Relaxed structures from a DFT study of CHCHCH adsorbed on Al-terminated θ-CuAl2(001)

They can include metastable forms and reference structures, such as a clean host or a free molecule. Learned potentials proposed many of the starting structures, and made any amorphous part.

A slab (Al64C3Cu24H3), relaxed in rev-vdW-DF2 with the first 48 atoms held:
94
Lattice="12.0884 0 0 0 12.0884 0 0 0 25" pbc="T T F"
Al 3.979 0.957 6
Al 10.023 0.957 6
Al 0.957 2.065 6
Al 7.001 2.065 6
Al 5.088 3.979 6
Al 11.132 3.979 6
Al 2.065 5.088 6
Al 8.11 5.088 6
Al 3.979 7.001 6
Al 10.023 7.001 6
Al 0.957 8.11 6
Al 7.001 8.11 6
Al 5.088 10.023 6
Al 11.132 10.023 6
Al 2.065 11.132 6
Al 8.11 11.132 6
Cu 0 0 7.218
Cu 6.044 0 7.218
Cu 3.022 3.022 7.218
Cu 9.066 3.022 7.218
Cu 0 6.044 7.218
Cu 6.044 6.044 7.218
Cu 3.022 9.066 7.218
Cu 9.066 9.066 7.218
Al 2.065 0.957 8.435
Al 8.11 0.957 8.435
Al 5.088 2.065 8.435
Al 11.132 2.065 8.435
Al 0.957 3.979 8.435
Al 7.001 3.979 8.435
Al 3.979 5.088 8.435
Al 10.023 5.088 8.435
Al 2.065 7.001 8.435
Al 8.11 7.001 8.435
Al 5.088 8.11 8.435
Al 11.132 8.11 8.435
Al 0.957 10.023 8.435
Al 7.001 10.023 8.435
Al 3.979 11.132 8.435
Al 10.023 11.132 8.435
Cu 0 0 9.653
Cu 6.044 0 9.653
Cu 3.022 3.022 9.653
Cu 9.066 3.022 9.653
Cu 0 6.044 9.653
Cu 6.044 6.044 9.653
Cu 3.022 9.066 9.653
Cu 9.066 9.066 9.653
Al 3.98 0.93 10.777
Al 10.037 0.967 10.816
Al 7.004 2.102 10.779
Al 5.085 3.943 10.779
Al 2.052 5.078 10.816
Al 8.109 5.114 10.777
Al 3.962 6.981 10.776
Al 9.986 7.026 10.793
Al 0.952 8.122 10.822
Al 11.137 10.01 10.822
Al 2.103 11.106 10.792
Al 8.128 11.153 10.773
Al 0.954 2.057 10.866
Al 11.135 3.987 10.866
Al 6.968 8.097 10.874
Al 5.12 10.037 10.875
Cu 6.085 0.075 12.042
Cu 6.005 5.97 12.042
Cu 2.996 2.932 12.144
Cu 9.094 3.112 12.144
Cu 12.009 6.053 12.155
Cu 3.144 9.052 12.205
Cu 8.946 9.081 12.203
Cu 0.081 12.08 12.156
Al 2.438 0.576 13.07
Al 8.179 1.038 13.076
Al 5.114 2.077 13.122
Al 11.172 2.084 13.135
Al 0.916 3.96 13.135
Al 6.975 3.968 13.122
Al 3.911 5.007 13.076
Al 9.654 5.466 13.069
Al 2.043 6.936 13.097
Al 11.122 8.177 13.112
Al 0.964 9.954 13.111
Al 10.047 11.197 13.097
Al 4.793 7.64 13.368
Al 7.299 10.494 13.365
Al 7.636 7.288 13.482
Al 4.458 10.843 13.487
C 6.137 7.816 14.886
C 5.956 10.32 14.887
C 6.059 9.069 15.54
H 6.1 6.953 15.571
H 6.01 11.184 15.571
H 6.083 9.07 16.642

A slab (Al64C3Cu24H3), relaxed in rev-vdW-DF2 with the first 48 atoms held:
94
Lattice="12.0884 0 0 0 12.0884 0 0 0 25" pbc="T T F"
Al 3.979 0.957 6
Al 10.023 0.957 6
Al 0.957 2.065 6
Al 7.001 2.065 6
Al 5.088 3.979 6
Al 11.132 3.979 6
Al 2.065 5.088 6
Al 8.11 5.088 6
Al 3.979 7.001 6
Al 10.023 7.001 6
Al 0.957 8.11 6
Al 7.001 8.11 6
Al 5.088 10.023 6
Al 11.132 10.023 6
Al 2.065 11.132 6
Al 8.11 11.132 6
Cu 0 0 7.218
Cu 6.044 0 7.218
Cu 3.022 3.022 7.218
Cu 9.066 3.022 7.218
Cu 0 6.044 7.218
Cu 6.044 6.044 7.218
Cu 3.022 9.066 7.218
Cu 9.066 9.066 7.218
Al 2.065 0.957 8.435
Al 8.11 0.957 8.435
Al 5.088 2.065 8.435
Al 11.132 2.065 8.435
Al 0.957 3.979 8.435
Al 7.001 3.979 8.435
Al 3.979 5.088 8.435
Al 10.023 5.088 8.435
Al 2.065 7.001 8.435
Al 8.11 7.001 8.435
Al 5.088 8.11 8.435
Al 11.132 8.11 8.435
Al 0.957 10.023 8.435
Al 7.001 10.023 8.435
Al 3.979 11.132 8.435
Al 10.023 11.132 8.435
Cu 0 0 9.653
Cu 6.044 0 9.653
Cu 3.022 3.022 9.653
Cu 9.066 3.022 9.653
Cu 0 6.044 9.653
Cu 6.044 6.044 9.653
Cu 3.022 9.066 9.653
Cu 9.066 9.066 9.653
Al 3.957 0.934 10.797
Al 10.008 0.94 10.809
Al 0.925 2.091 10.813
Al 6.981 2.058 10.809
Al 5.08 3.959 10.809
Al 11.114 3.994 10.81
Al 2.058 5.109 10.823
Al 3.963 6.986 10.809
Al 0.936 8.121 10.818
Al 7.018 8.091 10.812
Al 5.114 9.99 10.812
Al 11.142 10.003 10.82
Al 2.06 11.126 10.83
Al 8.131 11.123 10.824
Al 8.151 5.128 10.853
Al 10.048 7.026 10.944
Cu 0.005 0.018 12.118
Cu 2.99 3.041 12.122
Cu 9.036 3.025 12.117
Cu 6.047 6.013 12.118
Cu 12.066 6.073 12.136
Cu 9.093 9.044 12.138
Cu 3.041 9.071 12.117
Cu 6.063 12.057 12.121
Al 6.847 3.825 13.018
Al 2.104 0.933 13.086
Al 8.171 0.889 13.09
Al 5.009 1.986 13.143
Al 11.126 2.091 13.104
Al 0.895 3.968 13.107
Al 3.911 5.149 13.09
Al 2.058 7.019 13.132
Al 5.112 8.103 13.106
Al 0.888 9.952 13.055
Al 6.987 9.961 13.107
Al 10.04 11.124 13.134
Al 3.958 11.168 13.087
Al 10.086 4.997 13.205
Al 8.018 7.063 13.208
Al 11.133 8.113 13.445
C 8.989 5.965 14.595
H 8.279 5.253 15.052
C 10.699 7.658 15.296
C 9.761 6.721 15.594
H 11.209 8.151 16.133
H 9.538 6.482 16.645

A slab (Al64C3Cu24H3), relaxed in rev-vdW-DF2 with the first 48 atoms held:
94
Lattice="12.0884 0 0 0 12.0884 0 0 0 25" pbc="T T F"
Al 3.979 0.957 6
Al 10.023 0.957 6
Al 0.957 2.065 6
Al 7.001 2.065 6
Al 5.088 3.979 6
Al 11.132 3.979 6
Al 2.065 5.088 6
Al 8.11 5.088 6
Al 3.979 7.001 6
Al 10.023 7.001 6
Al 0.957 8.11 6
Al 7.001 8.11 6
Al 5.088 10.023 6
Al 11.132 10.023 6
Al 2.065 11.132 6
Al 8.11 11.132 6
Cu 0 0 7.218
Cu 6.044 0 7.218
Cu 3.022 3.022 7.218
Cu 9.066 3.022 7.218
Cu 0 6.044 7.218
Cu 6.044 6.044 7.218
Cu 3.022 9.066 7.218
Cu 9.066 9.066 7.218
Al 2.065 0.957 8.435
Al 8.11 0.957 8.435
Al 5.088 2.065 8.435
Al 11.132 2.065 8.435
Al 0.957 3.979 8.435
Al 7.001 3.979 8.435
Al 3.979 5.088 8.435
Al 10.023 5.088 8.435
Al 2.065 7.001 8.435
Al 8.11 7.001 8.435
Al 5.088 8.11 8.435
Al 11.132 8.11 8.435
Al 0.957 10.023 8.435
Al 7.001 10.023 8.435
Al 3.979 11.132 8.435
Al 10.023 11.132 8.435
Cu 0 0 9.653
Cu 6.044 0 9.653
Cu 3.022 3.022 9.653
Cu 9.066 3.022 9.653
Cu 0 6.044 9.653
Cu 6.044 6.044 9.653
Cu 3.022 9.066 9.653
Cu 9.066 9.066 9.653
Al 3.972 0.946 10.814
Al 10.002 0.966 10.818
Al 0.939 2.09 10.82
Al 6.99 2.096 10.757
Al 2.087 5.089 10.789
Al 8.095 5.101 10.804
Al 3.995 6.989 10.816
Al 9.999 7.003 10.793
Al 5.096 9.997 10.753
Al 11.15 9.999 10.815
Al 2.088 11.12 10.818
Al 8.116 11.139 10.818
Al 5.092 3.996 10.873
Al 11.11 4.006 10.883
Al 0.977 8.084 10.878
Al 6.986 8.094 10.864
Cu 6.038 6.043 11.993
Cu 0.001 0.002 12.127
Cu 6.047 -0.001 12.092
Cu 3.071 3.035 12.18
Cu 9.018 3.113 12.176
Cu 12.083 6.046 12.191
Cu 3.067 8.977 12.177
Cu 9.011 9.049 12.179
Al 5.263 2.107 12.998
Al 6.81 9.965 12.992
Al 2.158 0.86 13.072
Al 8.088 1.015 13.126
Al 11.125 2.093 13.116
Al 0.933 3.915 13.114
Al 9.745 5.4 13.073
Al 2.32 6.698 13.066
Al 11.154 8.181 13.113
Al 0.962 10.002 13.118
Al 4.019 11.059 13.136
Al 9.943 11.213 13.077
Al 6.993 4.179 13.372
Al 5.043 7.89 13.414
Al 4.309 4.9 13.495
Al 7.737 7.176 13.486
C 5.723 4.785 14.994
C 6.235 7.297 14.989
C 6.116 6.01 15.588
H 5.658 3.961 15.72
H 6.476 8.082 15.722
H 6.384 5.959 16.657
